Relaxed structures from a DFT study of these cases:
- the reaction Zn* + 2 F* + C2H6(g) → Zn vacancy + ZnF(C2H5)(g) + HF(g) at a top Zn atom (originally bonded to 4 F and 1 O) on fluorinated wurtzite ZnO(10-10), with 11.9 F per nm²
- the reaction Zn* + F* + Zn(C2H5)2(g) → Zn(C2H5)* + ZnF(C2H5)(g) at a top Zn atom (originally bonded to 4 F and 1 O) on fluorinated wurtzite ZnO(10-10), with 11.9 F per nm²
- the reaction Zn* + 2 F* + Zn(C2H5)2(g) → Zn vacancy + 2 ZnF(C2H5)(g) at a top Zn atom (originally bonded to 4 F and 1 O) on fluorinated wurtzite ZnO(10-10), with 11.9 F per nm²
- a top Zn atom (originally bonded to 4 F and 1 O) carrying 1 C2H5 (the surface has 1 F fewer) on fluorinated wurtzite ZnO(10-10), with 11.9 F per nm²
- the reaction Zn* + F* + C2H6(g) → Zn(C2H5)* + HF(g) at a top Zn atom (originally bonded to 4 F and 1 O) on fluorinated wurtzite ZnO(10-10), with 11.9 F per nm²
- the reaction Zn(C2H5)* + F* → Zn vacancy + ZnF(C2H5)(g) at a top Zn atom (originally bonded to 4 F and 1 O) on fluorinated wurtzite ZnO(10-10), with 11.9 F per nm²
- the reaction Zn* + 2 F* → Zn vacancy + ZnF2(g) at a top Zn atom (originally bonded to 4 F and 1 O) on fluorinated wurtzite ZnO(10-10), with 11.9 F per nm²

They can include metastable forms and reference structures, such as a clean host or a free molecule. Learned potentials proposed many of the starting structures, and made any amorphous part.

A slab (C2F31H5O48Zn64), relaxed in r2SCAN+rVV10 with the first 72 atoms held:
150
Lattice="12.232 0 0 -5.4269 10.9622 0 0 0 32.5" pbc="T T F"
F 7.604 2.604 6
F 3.189 5.344 6
F -1.225 8.085 6
F 6.592 10.825 6
F 5.708 0.108 6.566
F 1.293 2.848 6.566
F 9.11 5.589 6.566
F 4.696 8.329 6.566
Zn 0.763 1.065 7.164
Zn 8.58 3.806 7.164
Zn 4.166 6.546 7.164
Zn -0.249 9.287 7.164
Zn 6.806 1.475 7.353
Zn 2.391 4.216 7.353
Zn -2.023 6.957 7.353
Zn 5.794 9.697 7.353
O 2.419 0.333 7.753
O 10.237 3.073 7.753
O 5.822 5.814 7.753
O 1.407 8.554 7.753
F 8.484 0.379 7.923
F 4.069 3.119 7.923
F -0.345 5.86 7.923
F 7.472 8.6 7.923
O 11.643 0.29 8.563
Zn 10.093 1.431 8.645
O 7.228 3.031 8.563
Zn 5.678 4.171 8.645
O 2.813 5.771 8.563
Zn 1.264 6.912 8.645
O -1.601 8.512 8.563
Zn -3.151 9.652 8.645
Zn 3.641 1.34 8.679
Zn -0.774 4.081 8.679
Zn 7.043 6.822 8.679
Zn 2.629 9.562 8.679
F 5.519 0.695 8.988
F 1.105 3.436 8.988
F 8.922 6.176 8.988
F 4.507 8.917 8.988
Zn 12.2 0.006 10.413
Zn 7.785 2.747 10.413
Zn 3.371 5.487 10.413
Zn -1.044 8.228 10.413
O 9.46 1.704 10.505
O 5.045 4.444 10.505
O 0.63 7.185 10.505
O -3.784 9.925 10.505
O 3.331 1.725 10.573
O -1.083 4.466 10.573
O 6.734 7.206 10.573
O 2.319 9.947 10.573
Zn 6.114 0.017 10.766
Zn 1.699 2.757 10.766
Zn -2.716 5.498 10.766
Zn 5.102 8.238 10.766
Zn 9.171 0.023 11.44
Zn 10.832 2.724 11.447
Zn 4.756 2.763 11.44
Zn 0.342 5.504 11.44
Zn 6.417 5.465 11.447
Zn -4.073 8.244 11.44
Zn 2.002 8.205 11.447
Zn -2.412 10.946 11.447
O 0.27 1.677 11.48
O 6.446 1.766 11.519
O 8.087 4.417 11.48
O 2.031 4.507 11.519
O -2.384 7.247 11.519
O 3.673 7.158 11.48
O -0.742 9.898 11.48
O 5.433 9.988 11.519
O 2.489 0.3 13.344
O 8.641 0.365 13.305
O 10.28 3.012 13.313
O 4.249 3.137 13.306
Zn 8.616 4.063 13.343
O -0.173 5.841 13.345
O 5.892 5.789 13.34
Zn 4.202 6.815 13.348
O 1.46 8.488 13.346
O 7.672 8.618 13.31
Zn -0.207 9.548 13.347
Zn 0.81 1.344 13.351
Zn 6.982 1.413 13.375
Zn 2.571 4.164 13.378
Zn -1.832 6.897 13.372
Zn 5.996 9.643 13.366
Zn 7.333 6.862 14.039
Zn 3.914 1.389 14.059
Zn -0.527 4.088 14.074
Zn 2.895 9.575 14.05
O 5.55 0.342 14.213
O 1.142 3.095 14.212
O 8.968 5.818 14.207
O 4.558 8.575 14.189
O 11.684 0.345 14.329
O 7.25 3.085 14.326
O 2.858 5.824 14.344
O -1.553 8.553 14.347
Zn 9.99 1.352 14.381
Zn 5.574 4.125 14.416
Zn -3.227 9.596 14.427
Zn 1.167 6.829 14.46
F 3.32 2.071 15.834
F 6.77 7.548 15.825
F -1.327 4.287 15.873
F 2.268 10.138 15.853
Zn 1.45 2.815 16.128
Zn 9.254 5.429 16.09
Zn 4.901 8.233 16.078
Zn 0.427 10.926 16.104
Zn 0.118 0.102 16.178
O 9.372 1.613 16.212
Zn 7.857 2.813 16.182
Zn 3.5 5.582 16.209
Zn -0.912 8.273 16.203
O 5.047 4.42 16.267
O 0.637 7.132 16.322
O -3.786 9.898 16.274
F -2.551 7.208 16.849
F 6.258 1.743 16.873
F 5.305 10.002 16.883
O 0.213 1.775 17.018
F 1.978 4.505 16.951
O 3.682 7.256 17.033
O 8.06 4.439 17.095
O -0.774 9.928 17.07
Zn 9.05 0.128 17.476
Zn 10.738 2.455 17.473
Zn 4.586 2.858 17.458
Zn 8.031 8.321 17.46
Zn 2.065 8.052 17.619
Zn 6.392 5.172 17.661
Zn 0.211 5.808 17.744
Zn -2.425 10.658 17.663
H -1.828 4.308 18.189
F 3.5 1.484 18.262
F 6.939 6.952 18.256
F 2.544 9.803 18.327
H -0.203 3.577 18.665
C -0.857 4.467 18.706
F 9.854 1.317 18.782
F 5.411 3.963 18.82
F -3.377 9.424 18.821
F 1.174 7.025 18.946
C -1.16 4.79 20.171
H -1.799 5.67 20.25
H -1.662 3.961 20.674
H -0.237 5.007 20.711

A slab (C2F31H5O48Zn64), relaxed in r2SCAN+rVV10 with the first 72 atoms held:
150
Lattice="12.232 0 0 -5.4269 10.9622 0 0 0 32.5" pbc="T T F"
F 7.604 2.604 6
F 3.189 5.344 6
F -1.225 8.085 6
F 6.592 10.825 6
F 5.708 0.108 6.566
F 1.293 2.848 6.566
F 9.11 5.589 6.566
F 4.696 8.329 6.566
Zn 0.763 1.065 7.164
Zn 8.58 3.806 7.164
Zn 4.166 6.546 7.164
Zn -0.249 9.287 7.164
Zn 6.806 1.475 7.353
Zn 2.391 4.216 7.353
Zn -2.023 6.957 7.353
Zn 5.794 9.697 7.353
O 2.419 0.333 7.753
O 10.237 3.073 7.753
O 5.822 5.814 7.753
O 1.407 8.554 7.753
F 8.484 0.379 7.923
F 4.069 3.119 7.923
F -0.345 5.86 7.923
F 7.472 8.6 7.923
O 11.643 0.29 8.563
Zn 10.093 1.431 8.645
O 7.228 3.031 8.563
Zn 5.678 4.171 8.645
O 2.813 5.771 8.563
Zn 1.264 6.912 8.645
O -1.601 8.512 8.563
Zn -3.151 9.652 8.645
Zn 3.641 1.34 8.679
Zn -0.774 4.081 8.679
Zn 7.043 6.822 8.679
Zn 2.629 9.562 8.679
F 5.519 0.695 8.988
F 1.105 3.436 8.988
F 8.922 6.176 8.988
F 4.507 8.917 8.988
Zn 12.2 0.006 10.413
Zn 7.785 2.747 10.413
Zn 3.371 5.487 10.413
Zn -1.044 8.228 10.413
O 9.46 1.704 10.505
O 5.045 4.444 10.505
O 0.63 7.185 10.505
O -3.784 9.925 10.505
O 3.331 1.725 10.573
O -1.083 4.466 10.573
O 6.734 7.206 10.573
O 2.319 9.947 10.573
Zn 6.114 0.017 10.766
Zn 1.699 2.757 10.766
Zn -2.716 5.498 10.766
Zn 5.102 8.238 10.766
Zn 9.171 0.023 11.44
Zn 10.832 2.724 11.447
Zn 4.756 2.763 11.44
Zn 0.342 5.504 11.44
Zn 6.417 5.465 11.447
Zn -4.073 8.244 11.44
Zn 2.002 8.205 11.447
Zn -2.412 10.946 11.447
O 0.27 1.677 11.48
O 6.446 1.766 11.519
O 8.087 4.417 11.48
O 2.031 4.507 11.519
O -2.384 7.247 11.519
O 3.673 7.158 11.48
O -0.742 9.898 11.48
O 5.433 9.988 11.519
O 2.489 0.301 13.344
O 8.64 0.365 13.306
O 10.28 3.012 13.312
O 4.25 3.138 13.306
Zn 8.616 4.063 13.343
O -0.172 5.842 13.344
O 5.891 5.789 13.34
Zn 4.2 6.815 13.349
O 1.459 8.488 13.346
O 7.671 8.619 13.309
Zn -0.207 9.548 13.347
Zn 0.81 1.344 13.351
Zn 6.981 1.413 13.376
Zn 2.572 4.163 13.378
Zn -1.831 6.897 13.371
Zn 5.995 9.643 13.366
Zn 7.332 6.863 14.038
Zn 3.914 1.39 14.061
Zn -0.526 4.088 14.072
Zn 2.894 9.575 14.051
O 5.549 0.342 14.213
O 1.143 3.095 14.213
O 8.967 5.819 14.205
O 4.557 8.575 14.19
O 11.684 0.346 14.329
O 7.25 3.086 14.327
O 2.857 5.823 14.345
O -1.553 8.553 14.347
Zn 9.99 1.352 14.381
Zn 5.574 4.126 14.418
Zn -3.227 9.596 14.425
Zn 1.166 6.829 14.462
F 3.32 2.075 15.836
F 6.769 7.549 15.826
F -1.324 4.292 15.87
F 2.267 10.136 15.855
Zn 1.451 2.819 16.129
Zn 9.253 5.431 16.087
Zn 4.901 8.235 16.078
Zn 0.427 10.924 16.103
Zn 0.119 0.104 16.178
O 9.373 1.613 16.212
Zn 7.859 2.812 16.182
Zn 3.499 5.582 16.211
Zn -0.913 8.273 16.203
O 5.048 4.422 16.27
O 0.636 7.132 16.322
O -3.787 9.9 16.271
F -2.553 7.21 16.849
F 6.26 1.741 16.873
F 5.308 10.002 16.884
O 0.213 1.778 17.017
F 1.975 4.508 16.954
O 3.682 7.257 17.032
O 8.062 4.44 17.093
O -0.776 9.929 17.071
Zn 9.05 0.128 17.477
Zn 10.739 2.456 17.474
Zn 4.591 2.859 17.46
Zn 8.029 8.325 17.458
Zn 2.065 8.053 17.618
Zn 6.396 5.174 17.661
Zn 0.207 5.81 17.749
Zn -2.426 10.662 17.662
H -1.831 4.309 18.164
F 3.504 1.486 18.263
F 6.947 6.951 18.259
F 2.545 9.804 18.329
H -0.219 3.587 18.695
C -0.875 4.477 18.706
F 9.855 1.316 18.782
F 5.425 3.959 18.822
F -3.385 9.432 18.819
F 1.17 7.029 18.946
C -1.224 4.821 20.156
H -1.865 5.702 20.2
H -1.746 4.002 20.655
H -0.32 5.046 20.722

A slab (C2F31H5O48Zn64), relaxed in r2SCAN+rVV10 with the first 72 atoms held:
150
Lattice="12.232 0 0 -5.4269 10.9622 0 0 0 32.5" pbc="T T F"
F 7.604 2.604 6
F 3.189 5.344 6
F -1.225 8.085 6
F 6.592 10.825 6
F 5.708 0.108 6.566
F 1.293 2.848 6.566
F 9.11 5.589 6.566
F 4.696 8.329 6.566
Zn 0.763 1.065 7.164
Zn 8.58 3.806 7.164
Zn 4.166 6.546 7.164
Zn -0.249 9.287 7.164
Zn 6.806 1.475 7.353
Zn 2.391 4.216 7.353
Zn -2.023 6.957 7.353
Zn 5.794 9.697 7.353
O 2.419 0.333 7.753
O 10.237 3.073 7.753
O 5.822 5.814 7.753
O 1.407 8.554 7.753
F 8.484 0.379 7.923
F 4.069 3.119 7.923
F -0.345 5.86 7.923
F 7.472 8.6 7.923
O 11.643 0.29 8.563
Zn 10.093 1.431 8.645
O 7.228 3.031 8.563
Zn 5.678 4.171 8.645
O 2.813 5.771 8.563
Zn 1.264 6.912 8.645
O -1.601 8.512 8.563
Zn -3.151 9.652 8.645
Zn 3.641 1.34 8.679
Zn -0.774 4.081 8.679
Zn 7.043 6.822 8.679
Zn 2.629 9.562 8.679
F 5.519 0.695 8.988
F 1.105 3.436 8.988
F 8.922 6.176 8.988
F 4.507 8.917 8.988
Zn 12.2 0.006 10.413
Zn 7.785 2.747 10.413
Zn 3.371 5.487 10.413
Zn -1.044 8.228 10.413
O 9.46 1.704 10.505
O 5.045 4.444 10.505
O 0.63 7.185 10.505
O -3.784 9.925 10.505
O 3.331 1.725 10.573
O -1.083 4.466 10.573
O 6.734 7.206 10.573
O 2.319 9.947 10.573
Zn 6.114 0.017 10.766
Zn 1.699 2.757 10.766
Zn -2.716 5.498 10.766
Zn 5.102 8.238 10.766
Zn 9.171 0.023 11.44
Zn 10.832 2.724 11.447
Zn 4.756 2.763 11.44
Zn 0.342 5.504 11.44
Zn 6.417 5.465 11.447
Zn -4.073 8.244 11.44
Zn 2.002 8.205 11.447
Zn -2.412 10.946 11.447
O 0.27 1.677 11.48
O 6.446 1.766 11.519
O 8.087 4.417 11.48
O 2.031 4.507 11.519
O -2.384 7.247 11.519
O 3.673 7.158 11.48
O -0.742 9.898 11.48
O 5.433 9.988 11.519
O 2.466 0.288 13.336
O 8.648 0.372 13.312
Zn 0.785 1.327 13.345
O 4.245 3.14 13.31
O -0.161 5.896 13.29
Zn 4.24 6.808 13.339
O 1.452 8.547 13.312
O 7.66 8.557 13.326
Zn -0.236 9.556 13.346
Zn 6.97 1.391 13.364
O 10.303 3.034 13.356
Zn 8.61 4.087 13.371
Zn 2.58 4.17 13.373
O 5.924 5.789 13.363
Zn -1.858 6.889 13.387
Zn 5.999 9.606 13.373
Zn 3.883 1.398 14.043
Zn -0.499 4.142 14.019
Zn 2.904 9.583 14.035
Zn 7.411 6.782 14.136
O 5.522 0.347 14.216
O 1.133 3.09 14.18
O 4.542 8.566 14.21
O 11.668 0.327 14.34
O 7.229 3.059 14.27
O 9.056 5.77 14.305
O 2.832 5.859 14.3
O -1.585 8.569 14.344
Zn 9.984 1.357 14.403
Zn 5.588 4.124 14.447
Zn 1.159 6.887 14.375
Zn -3.274 9.593 14.423
F 3.235 1.954 15.844
F -0.821 4.942 15.829
F 6.755 7.619 15.833
F 2.204 10.046 15.866
Zn 1.394 2.754 16.079
Zn 4.88 8.203 16.098
Zn 0.358 10.959 16.096
Zn 0.082 0.096 16.201
O 9.296 1.622 16.223
Zn 7.822 2.85 16.156
O 4.865 4.386 16.242
Zn 3.4 5.614 16.17
O 0.688 7.304 16.238
Zn -0.983 8.304 16.191
Zn 9.399 5.328 16.309
O -3.8 9.918 16.287
O 7.697 4.642 16.64
F 1.841 4.51 16.847
F 6.215 1.762 16.873
F -2.562 7.229 16.893
F 5.252 9.999 16.874
O 0.139 1.789 17.029
O 3.618 7.261 17.063
O -0.758 9.923 17.13
Zn 2.004 8.247 17.315
Zn 0.178 5.71 17.432
Zn 9.015 0.135 17.473
Zn 4.527 2.86 17.456
Zn 8.003 8.316 17.469
Zn 10.689 2.424 17.58
Zn 6.22 5.258 17.611
Zn -2.438 10.659 17.665
F -2.037 4.224 17.858
F 3.481 1.483 18.292
F 6.819 7.008 18.263
F 2.504 9.812 18.335
F 9.866 1.198 18.833
F 5.328 4.021 18.804
F -3.374 9.404 18.825
H 0.521 8.278 19.084
C 0.129 6.137 19.327
H 2.001 7.276 19.366
H -0.914 6.263 19.624
C 0.935 7.404 19.611
H 0.522 5.289 19.893
H 0.931 7.697 20.666

A slab (C2F31H5O48Zn64), relaxed in r2SCAN+rVV10 with the first 72 atoms held:
150
Lattice="12.232 0 0 -5.4269 10.9622 0 0 0 32.5" pbc="T T F"
F 7.604 2.604 6
F 3.189 5.344 6
F -1.225 8.085 6
F 6.592 10.825 6
F 5.708 0.108 6.566
F 1.293 2.848 6.566
F 9.11 5.589 6.566
F 4.696 8.329 6.566
Zn 0.763 1.065 7.164
Zn 8.58 3.806 7.164
Zn 4.166 6.546 7.164
Zn -0.249 9.287 7.164
Zn 6.806 1.475 7.353
Zn 2.391 4.216 7.353
Zn -2.023 6.957 7.353
Zn 5.794 9.697 7.353
O 2.419 0.333 7.753
O 10.237 3.073 7.753
O 5.822 5.814 7.753
O 1.407 8.554 7.753
F 8.484 0.379 7.923
F 4.069 3.119 7.923
F -0.345 5.86 7.923
F 7.472 8.6 7.923
O 11.643 0.29 8.563
Zn 10.093 1.431 8.645
O 7.228 3.031 8.563
Zn 5.678 4.171 8.645
O 2.813 5.771 8.563
Zn 1.264 6.912 8.645
O -1.601 8.512 8.563
Zn -3.151 9.652 8.645
Zn 3.641 1.34 8.679
Zn -0.774 4.081 8.679
Zn 7.043 6.822 8.679
Zn 2.629 9.562 8.679
F 5.519 0.695 8.988
F 1.105 3.436 8.988
F 8.922 6.176 8.988
F 4.507 8.917 8.988
Zn 12.2 0.006 10.413
Zn 7.785 2.747 10.413
Zn 3.371 5.487 10.413
Zn -1.044 8.228 10.413
O 9.46 1.704 10.505
O 5.045 4.444 10.505
O 0.63 7.185 10.505
O -3.784 9.925 10.505
O 3.331 1.725 10.573
O -1.083 4.466 10.573
O 6.734 7.206 10.573
O 2.319 9.947 10.573
Zn 6.114 0.017 10.766
Zn 1.699 2.757 10.766
Zn -2.716 5.498 10.766
Zn 5.102 8.238 10.766
Zn 9.171 0.023 11.44
Zn 10.832 2.724 11.447
Zn 4.756 2.763 11.44
Zn 0.342 5.504 11.44
Zn 6.417 5.465 11.447
Zn -4.073 8.244 11.44
Zn 2.002 8.205 11.447
Zn -2.412 10.946 11.447
O 0.27 1.677 11.48
O 6.446 1.766 11.519
O 8.087 4.417 11.48
O 2.031 4.507 11.519
O -2.384 7.247 11.519
O 3.673 7.158 11.48
O -0.742 9.898 11.48
O 5.433 9.988 11.519
O 2.481 0.298 13.342
O 8.667 0.389 13.305
Zn 0.796 1.33 13.348
O 10.299 3.033 13.335
O 4.253 3.126 13.308
Zn 8.621 4.07 13.346
O 5.887 5.78 13.342
O -0.17 5.866 13.305
Zn 4.204 6.814 13.346
O 1.469 8.517 13.342
O 7.646 8.609 13.31
Zn -0.217 9.548 13.348
Zn 6.987 1.405 13.376
Zn 2.574 4.146 13.371
Zn -1.845 6.89 13.378
Zn 5.968 9.63 13.38
Zn 3.916 1.376 14.056
Zn -0.505 4.118 14.059
Zn 7.319 6.86 14.066
Zn 2.895 9.605 14.056
O 5.551 0.338 14.217
O 1.14 3.084 14.214
O 8.954 5.82 14.22
O 4.53 8.564 14.225
O 11.675 0.336 14.336
O 7.272 3.069 14.336
O 2.853 5.812 14.329
O -1.571 8.558 14.335
Zn 9.996 1.374 14.419
Zn 5.597 4.104 14.403
Zn 1.168 6.841 14.414
Zn -3.248 9.59 14.416
F 3.321 2.056 15.836
F -1.115 4.692 15.844
F 6.701 7.527 15.842
F 2.328 10.33 15.825
Zn 1.43 2.727 16.108
Zn 9.29 5.426 16.112
Zn 4.809 8.192 16.123
Zn 0.436 10.915 16.114
Zn 0.075 0.072 16.189
Zn 7.905 2.798 16.191
Zn 3.513 5.527 16.162
Zn -0.924 8.27 16.186
O 9.464 1.668 16.273
O 5.056 4.386 16.256
O 0.605 7.114 16.251
O -3.809 9.881 16.264
F 6.29 1.734 16.892
F 1.923 4.468 16.929
F -2.558 7.221 16.869
F 5.282 9.953 16.891
O 0.247 1.713 17.078
O 8.07 4.443 17.081
O 3.634 7.155 17.086
O -0.789 9.927 17.062
Zn 9.044 0.097 17.475
Zn 4.616 2.832 17.455
Zn 8.01 8.314 17.454
Zn 10.824 2.481 17.634
Zn 6.402 5.167 17.644
Zn 0.369 5.672 17.623
Zn -2.455 10.659 17.63
Zn 1.968 7.763 17.77
F 2.555 9.632 18.225
F 3.531 1.462 18.263
F -0.776 4.246 18.277
F 6.934 6.944 18.27
F 9.869 1.243 18.807
F 5.398 3.98 18.814
F -3.392 9.429 18.814
H -0.642 8.438 19.269
H -1.332 6.827 19.387
C 0.863 6.848 19.356
C -0.503 7.456 19.722
H 1.008 5.867 19.828
H 1.662 7.42 19.858
H -0.613 7.57 20.802
